Relaxed structures from a DFT study of an O vacancy near the interface of amorphous Al2O3 on amorphous InGaZn4O7

They can include metastable forms and reference structures, such as a clean host or a free molecule. Learned potentials proposed many of the starting structures, and made any amorphous part.

A periodic cell (Al104Ga22In22O309Zn88, charge +2), relaxed in HSE06:
545
Lattice="11 11 0 -11 11 0 0 0 25.5228" pbc="T T T"
Zn 3.593 4.357 0.045
Al 3.618 12.338 0.018
Zn 2.367 6.853 0.144
Al -7.407 12.344 0.051
Zn 3.555 15.371 0.064
Zn 0.516 1.312 0.204
O -2.454 7.789 0.166
Zn 0.55 12.342 0.155
O -5.442 14.922 0.16
O 5.5 14.889 0.168
Zn 2.323 17.911 0.246
O -2.454 18.702 0.196
Al -0.318 4.596 0.294
Zn 5.085 8.641 0.345
Zn -5.935 8.651 0.35
Al -0.323 15.601 0.324
Zn -0.483 7.912 0.406
Zn -0.459 18.899 0.43
Ga -4.359 11.534 0.496
Ga 6.653 11.486 0.47
In -3.445 5.859 0.637
O 7.013 9.713 0.568
O -4.003 9.767 0.565
In -3.528 16.773 0.553
O -7.826 8.811 0.745
O 3.193 8.792 0.727
O 2.999 5.615 1.402
O -5.038 7.224 1.411
O 6.014 7.167 1.396
Zn 8.601 13.297 1.407
Zn -2.397 13.381 1.385
O 2.962 16.613 1.443
O -7.103 12.912 1.711
O 3.955 12.864 1.68
O -0.598 1.558 1.849
O -0.591 12.6 1.8
O -3.247 15.101 2.049
O -3.261 3.964 2.054
O -0.149 4.514 2.078
O 0.768 7.644 2.094
In 7.729 8.42 2.081
In -3.308 8.477 2.098
O 6.843 12.344 2.083
O -4.139 12.43 2.097
O -0.179 15.514 2.113
O 0.774 18.653 2.125
In -5.292 14.239 2.277
In 5.7 14.201 2.257
Zn 4.434 6.558 2.362
Zn 4.432 17.532 2.389
Zn 1.323 5.778 2.476
O -2.443 6.593 2.51
Zn 2.285 8.888 2.508
Zn -8.684 8.89 2.561
Zn 1.3 16.777 2.553
Zn -0.37 10.937 2.742
O -2.218 17.774 2.809
O -1.523 9.392 2.948
O -9.323 10.675 2.978
O 1.637 10.702 2.985
Zn 10.74 10.99 2.992
Ga -7.974 11.937 3.038
Ga 3.016 11.985 3.005
Zn 0.274 2.86 3.09
O 9.44 9.553 3.134
Zn 0.303 13.832 3.144
O 4.852 4.924 3.31
O 4.832 15.863 3.325
Zn -0.553 7.749 3.533
In -2.144 4.871 3.61
O -7.266 7.92 3.624
O 3.691 7.923 3.579
O 6.747 9.442 3.6
O -4.093 9.612 3.631
Zn -0.597 18.757 3.58
In -2.066 15.876 3.67
O -6.607 11.033 3.839
O 4.335 11.025 3.85
Zn 6.245 11.635 3.788
Zn -4.718 11.675 3.833
O 2.152 13.456 3.785
O 2.104 2.409 3.874
O 1.908 5.495 4.369
Zn -5.791 8.996 4.427
Zn 5.039 9.021 4.439
O 5.55 13.493 4.372
O -5.523 13.575 4.357
O 1.884 16.485 4.452
O -0.859 3.474 4.647
In 3.4 3.902 4.577
Ga 8.295 9.755 4.604
Ga -2.409 10.054 4.574
In 3.352 14.913 4.641
O -0.808 14.412 4.683
Zn -5.297 5.743 4.842
Zn 5.733 5.757 4.848
O -0.742 11.183 4.761
O -0.251 0.673 4.946
O 0.889 8.455 4.874
O 0.803 19.326 4.923
O -1.138 6.39 4.965
Zn 1.074 10.414 4.989
Zn 2.543 7.316 5.07
Zn 2.546 18.333 5.088
O -1.118 17.251 5.239
O -3.471 5.015 5.285
O 7.673 11.349 5.258
O -3.361 11.475 5.339
O -3.487 15.968 5.272
Zn -9.996 10.175 5.434
O -4.688 7.392 5.535
Zn 9.245 12.631 5.642
In 0.332 4.954 5.678
O 6.346 7.328 5.725
Zn -6.756 11.538 5.729
Zn 4.252 11.602 5.713
Zn 1.192 1.777 5.795
O -2.156 8.712 5.815
In 0.351 15.828 5.798
Ga -2.923 6.898 5.902
Zn -1.596 12.552 5.94
O -2.14 19.611 5.867
Ga -2.887 17.784 6.024
O 4.562 4.65 6.058
O 4.609 15.622 6.093
O -5.973 9.77 6.205
O 4.998 9.791 6.215
O 2.384 11.218 6.18
O -8.593 11.307 6.223
In -4.558 14.215 6.183
In 6.411 14.258 6.156
O 1.675 3.541 6.499
In -0.339 8.076 6.558
O 1.791 14.569 6.678
In -0.324 18.901 6.725
O 3.279 7.672 6.812
O 3.223 18.766 6.844
Zn -4.397 10.822 6.901
Zn 6.603 10.825 6.924
O -5.609 12.482 7.026
O 8.15 13.325 7.035
O 5.38 12.466 7.081
Zn 1.492 12.648 7.052
Zn -5.665 8.155 7.237
O -2.799 13.487 7.165
O 0.475 6.274 7.312
Zn 5.408 8.183 7.321
Zn 2.951 9.612 7.304
Zn -8.141 9.656 7.437
O 0.717 20.547 7.425
O 0.584 17.152 7.494
O -0.309 12.366 7.609
O -2.327 6.918 7.707
Zn 4.725 5.271 7.802
O 0.916 9.177 7.751
O -2.256 17.929 7.835
O 0.065 1.84 7.923
Zn 4.713 16.118 7.989
Zn 1.98 7.239 8.172
O 6.319 15.049 8.16
O -4.79 15.1 8.185
Zn 2.359 17.793 8.246
Ga 1.423 3.11 8.315
Zn -1.529 2.803 8.408
O -4.277 9.633 8.416
O 6.739 9.573 8.395
O -5.381 6.754 8.524
Ga 1.977 14.827 8.542
Zn 0.128 10.732 8.638
Zn -10.774 10.974 8.64
Zn 4.191 12.123 8.626
Zn -6.759 12.247 8.585
Zn -1.266 13.81 8.576
O 5.461 6.749 8.657
Zn -3.611 5.631 8.811
Zn 6.84 13.333 8.811
Zn -3.994 13.44 8.827
O 3.862 10.227 8.932
O -7.134 10.353 8.945
O 2.538 13.091 8.89
Zn -0.639 5.715 8.953
Zn -3.723 16.627 8.969
Zn -0.772 16.707 9.009
In -2.724 8.515 9.126
O 3.134 16.107 9.114
O -8.166 13.391 9.167
O -2.097 4.435 9.289
In 8.334 8.566 9.271
O 0.791 4.387 9.434
O 0.39 14.973 9.421
O -2.223 15.442 9.368
O -1.475 10.083 9.636
O 9.599 10.193 9.595
O 2.352 18.767 9.848
O 2.546 7.476 9.931
O 5.635 12.341 9.978
O -5.265 12.432 9.962
O 8.45 13.024 10.012
Zn 5.692 10.188 10.109
Zn -5.299 10.264 10.09
O -2.411 13.026 10.092
O -0.458 7.107 10.287
O 1.209 10.899 10.26
O -9.725 11.03 10.289
O -0.555 18.142 10.292
O -3.419 7.039 10.394
Zn -5.442 7.246 10.398
Zn 5.442 7.197 10.52
O -3.498 18.076 10.459
In 2.858 9.529 10.692
In -8.106 9.615 10.709
Ga 8.616 11.36 10.75
Ga -2.4 11.332 10.773
In 2.15 12.638 10.995
Ga -2.561 3.649 11.086
Ga 1.18 7.155 11.098
In -8.711 12.725 11.087
Ga -2.522 14.66 11.14
Ga 1.098 18.278 11.066
O -6.201 8.817 11.231
O 7.309 10.211 11.219
Zn 0.466 4.371 11.346
O 4.77 8.832 11.303
Zn -0.222 9.854 11.346
O -3.769 10.312 11.316
O 6.617 14.873 11.32
Zn 3.483 16.092 11.26
Ga 5.398 13.461 11.418
O -4.333 14.898 11.403
Zn 0.436 15.387 11.4
Zn -0.139 21.04 11.387
Ga -5.494 13.447 11.463
O 3.697 14.161 11.471
Zn -1.956 6.933 11.702
O -1.365 4.884 11.807
O 3.491 11.267 11.815
O -7.163 14.151 11.789
Zn -2.007 17.961 11.767
O -6.025 6.122 11.946
O -7.414 11.288 11.853
O -1.366 15.936 11.859
O 1.249 8.754 12.006
O 1.721 16.775 12.041
O 1.228 19.835 12.034
Zn 3.5 4.992 12.105
O 5.005 6.145 12.146
O -1.174 11.357 12.122
O 9.817 11.481 12.103
O 0.73 13.625 12.134
O 0.788 2.663 12.173
O 1.685 5.739 12.209
O -1.551 8.634 12.623
O -1.553 19.681 12.64
Zn -4.5 5.275 12.775
O -2.527 2.627 12.871
O -2.475 13.612 12.914
Zn -4.426 16.281 12.852
Zn -6.226 7.838 12.982
Zn -3.212 9.575 13.019
Zn 7.78 9.591 13.015
Ga -0.781 1.998 13.121
Zn 4.754 7.89 13.083
O 5.642 12.602 13.128
Ga -0.777 12.883 13.072
O -5.28 12.578 13.194
Al 4.108 11.518 13.416
Al -6.813 11.505 13.463
O -2.963 6.213 13.599
O -2.928 17.257 13.647
Zn 0.064 8.593 13.679
Zn 0.06 19.598 13.685
Zn -1.301 5.253 13.765
Zn -1.262 16.293 13.813
O 2.996 7.533 13.93
O 3.047 18.53 13.882
Al 2.038 17.078 14.048
Al 1.949 6.099 14.131
O -4.602 8.303 14.11
O 6.4 8.361 14.115
Ga 7.135 13.398 14.112
Zn 4.319 14.237 14.104
Zn 1.601 2.65 14.188
O 2.79 4.46 14.207
O 3.171 12.665 14.248
Ga -3.816 13.407 14.153
Zn 1.55 13.721 14.164
Zn -6.627 14.169 14.151
O 2.759 15.44 14.234
O 0.267 17.698 14.244
O 0.183 6.697 14.251
O -7.78 12.61 14.331
O 6.201 15.045 14.332
O 0.22 1.208 14.385
O -0.441 3.709 14.396
O -6.718 9.951 14.357
O 4.248 9.979 14.356
O 0.188 12.245 14.429
O -0.356 14.78 14.418
O -4.764 15.041 14.38
O -3.733 10.613 14.624
O 7.244 10.673 14.587
O 1.256 9.642 14.844
O 1.284 20.622 14.846
Al -3.377 7.285 14.972
Al -8.104 8.907 14.959
Al 2.866 8.928 14.982
Al -3.4 18.331 14.999
Al -5.156 9.734 15.258
Al 5.83 9.789 15.26
Al -10.602 10.989 15.555
Al 0.378 11.007 15.573
O -3.165 12.878 15.805
O 7.829 12.893 15.763
O -1.901 7.8 15.859
O -1.937 18.823 15.875
O 4.338 5.694 16.025
O 1.753 5.971 15.99
O -1.267 10.416 15.983
O 9.74 10.416 15.955
Al -2.854 11.17 16.013
Al 8.163 11.188 15.976
O 4.382 16.687 16.02
O 1.858 17.015 15.998
Al -0.23 3.78 16.119
Al 0.107 6.729 16.067
Al -0.187 14.806 16.137
Al -5.09 15.789 16.076
Al 5.918 15.758 16.058
Al 0.225 17.729 16.067
O 1.519 3.253 16.242
Al 2.975 4.446 16.162
O -4.119 6.346 16.244
O -6.396 14.248 16.188
O 4.604 14.232 16.163
Al 2.993 15.438 16.155
O -4.217 17.399 16.217
O 1.536 14.26 16.279
O -0.93 5.399 16.583
O -7.788 8.402 16.605
O 3.187 8.4 16.617
O -5.636 11.161 16.557
O 5.356 11.168 16.554
O -0.85 16.443 16.619
O -4.611 8.882 16.712
O 6.407 8.919 16.7
O -3.614 4.127 16.993
Al -1.255 8.967 16.992
O -3.576 15.18 16.985
Al -1.246 19.971 16.982
O 0.339 8.19 17.09
O -10.071 11.542 17.052
O 0.921 11.552 17.069
Al -6.138 12.773 17.129
Al 4.856 12.779 17.125
O 0.358 19.207 17.075
O -1.127 2.855 17.248
O -1.126 13.915 17.257
Al 3.534 6.5 17.433
Al 3.523 17.495 17.407
Al 1.632 2 17.526
Al -2.49 5.37 17.528
Al 1.641 13.003 17.544
Al 7.974 13.516 17.536
Al -3.012 13.559 17.535
Al -2.396 16.356 17.567
O -3.253 10.986 17.748
O 7.762 11.035 17.722
Al -4.573 7.456 17.812
Al 6.442 7.46 17.788
Al 1.945 19.651 17.836
O 3.072 4.738 17.938
Al 1.921 8.64 17.851
O -7.702 12.533 17.942
O 3.303 12.526 17.949
O 3.092 15.731 17.937
Al -4.909 10.237 17.981
Al 6.111 10.252 17.976
O -4.812 13.35 18.214
O 6.175 13.322 18.225
O -5.97 6.561 18.442
O 5.039 6.569 18.447
O -3.22 6.601 18.585
O 2.424 7.185 18.635
O -3.204 17.588 18.555
O 2.427 18.193 18.63
O -1.51 9.427 18.685
O -1.51 20.439 18.674
O -8.78 10.035 18.843
O 2.217 10.034 18.843
O 1.103 2.945 18.916
O 1.112 13.941 18.937
Al -0.798 3.081 19.097
O -1.835 4.575 19.085
O -5.019 8.822 19.086
O 6.008 8.822 19.072
O -2.187 12.894 19.077
O 8.799 12.905 19.103
Al -0.781 14.071 19.109
O -1.816 15.571 19.123
Al -2.055 11.135 19.244
Al 8.955 11.146 19.246
Al -7.671 11.34 19.249
O -5.91 11.137 19.314
O 5.094 11.117 19.322
Al 3.335 11.331 19.251
Al 2.501 4.179 19.478
Al 2.522 15.189 19.484
Al -5.261 14.106 19.723
Al 5.743 14.102 19.726
O -4.548 4.694 20.06
O 1.137 5.284 20.07
Al -2.812 5.622 20.147
Al -5.806 5.934 20.084
Al 5.189 5.936 20.085
Al -0.988 8.499 20.073
O -7.063 14.112 20.103
O 3.946 14.113 20.111
O -4.55 15.698 20.063
O 1.146 16.288 20.069
Al -2.819 16.627 20.15
Al -0.995 19.513 20.07
O 0.738 8.41 20.152
O 0.73 19.408 20.155
Al 2.025 6.947 20.331
O 10.678 11.249 20.266
O -0.323 11.252 20.267
Al 2.029 17.955 20.332
Al -9.815 10.141 20.422
Al 1.182 10.148 20.419
O -1.655 6.99 20.473
O -1.683 18.011 20.463
O 3.57 5.582 20.644
Al -5.96 8.647 20.574
Al 5.048 8.653 20.551
O -3.247 10.82 20.561
O 7.762 10.813 20.558
O 3.575 16.582 20.645
Al -4.902 11.347 20.845
Al 6.109 11.347 20.85
O -8.552 11.422 20.788
O 2.452 11.421 20.789
O -0.462 3.027 20.939
O -0.458 14.023 20.949
O -7.69 8.34 20.976
O 3.318 8.337 20.962
O -5.104 13.067 21.144
O -5.155 7.163 21.199
O 5.849 7.168 21.188
O 5.901 13.066 21.15
Al 0.566 4.361 21.424
Al 0.583 15.355 21.419
O -1.488 9.192 21.643
Al -0.254 1.426 21.665
O -5.705 9.997 21.657
O 5.304 9.988 21.654
Al -0.251 12.422 21.671
O -1.483 20.191 21.654
Al -6.752 13.623 21.835
Al 4.258 13.636 21.848
O -2.65 5.559 22.022
O -2.619 16.543 22.015
O 2.175 3.772 22.064
O 1.824 6.632 22.128
O 2.192 14.765 22.059
O 1.834 17.631 22.134
Al -1.996 7.307 22.184
Al -2.6 10.494 22.222
Al 8.405 10.492 22.23
Al -1.979 18.292 22.184
O -10.051 10.072 22.36
O 0.946 10.081 22.357
Al 3.273 5.339 22.503
O -1.764 12.133 22.522
O 9.239 12.127 22.53
Al 3.285 16.341 22.509
Al -8.653 11.318 22.577
Al 2.35 11.326 22.574
Al -8.03 8.078 22.735
Al 2.966 8.084 22.715
O -7.045 12.149 22.771
O 3.958 12.155 22.781
O -6.303 15.073 22.806
O 4.71 15.084 22.823
O 1.069 1.615 22.929
O 1.066 12.617 22.943
O -0.229 4.827 22.956
O -3.381 7.949 23.009
O 7.631 7.91 23.017
O -4.166 11.328 23.008
O 6.838 11.327 22.997
O -0.204 15.809 22.958
Al -5.035 7.229 23.083
Al 5.957 7.231 23.058
O -6.798 6.841 23.174
O 4.192 6.843 23.164
Al -2.065 4.598 23.333
O -0.592 7.504 23.269
Al -2.03 15.57 23.315
O -0.578 18.487 23.269
Al -0.394 9.32 23.36
Al -5.938 10.582 23.381
Al 5.067 10.572 23.37
O -3.443 14.379 23.378
O 7.546 14.386 23.404
Al -0.391 20.303 23.359
O -7.747 9.853 23.486
O 3.258 9.853 23.473
Al -3.099 12.66 23.541
Al 7.897 12.668 23.537
Al 0.777 6.368 23.615
Al 0.805 17.36 23.634
Al 1.643 3.249 23.772
Al 1.64 14.275 23.77
O 8.953 9.932 23.897
O -2.041 9.963 23.887
Al -4.964 15.199 23.953
Al 6.031 15.222 24.004
O 2.292 5.114 24.102
O -5.251 8.887 24.087
O 5.761 8.868 24.078
O 2.289 16.108 24.101
O -4.477 5.886 24.215
O 1.899 7.898 24.162
O -4.502 16.868 24.158
O 1.91 18.883 24.187
Al -3.311 8.915 24.545
Al 7.703 8.864 24.548
O -7.979 13.735 24.756
O 2.997 13.732 24.769
Al -8.903 9.572 24.99
Al 2.105 9.569 24.979
O 0.389 3.154 25.095
O -1.936 4.763 25.111
O 0.287 9.558 25.071
O -5.967 11.432 25.098
O 5.045 11.393 25.08
O 0.385 14.178 25.095
O -1.936 15.742 25.101
O 0.278 20.54 25.072
O -2.991 12.511 25.27
O 8.018 12.473 25.261
O 0.357 6.162 25.399
O 0.354 17.158 25.414
O -8.845 11.319 25.502
O 2.176 11.309 25.518
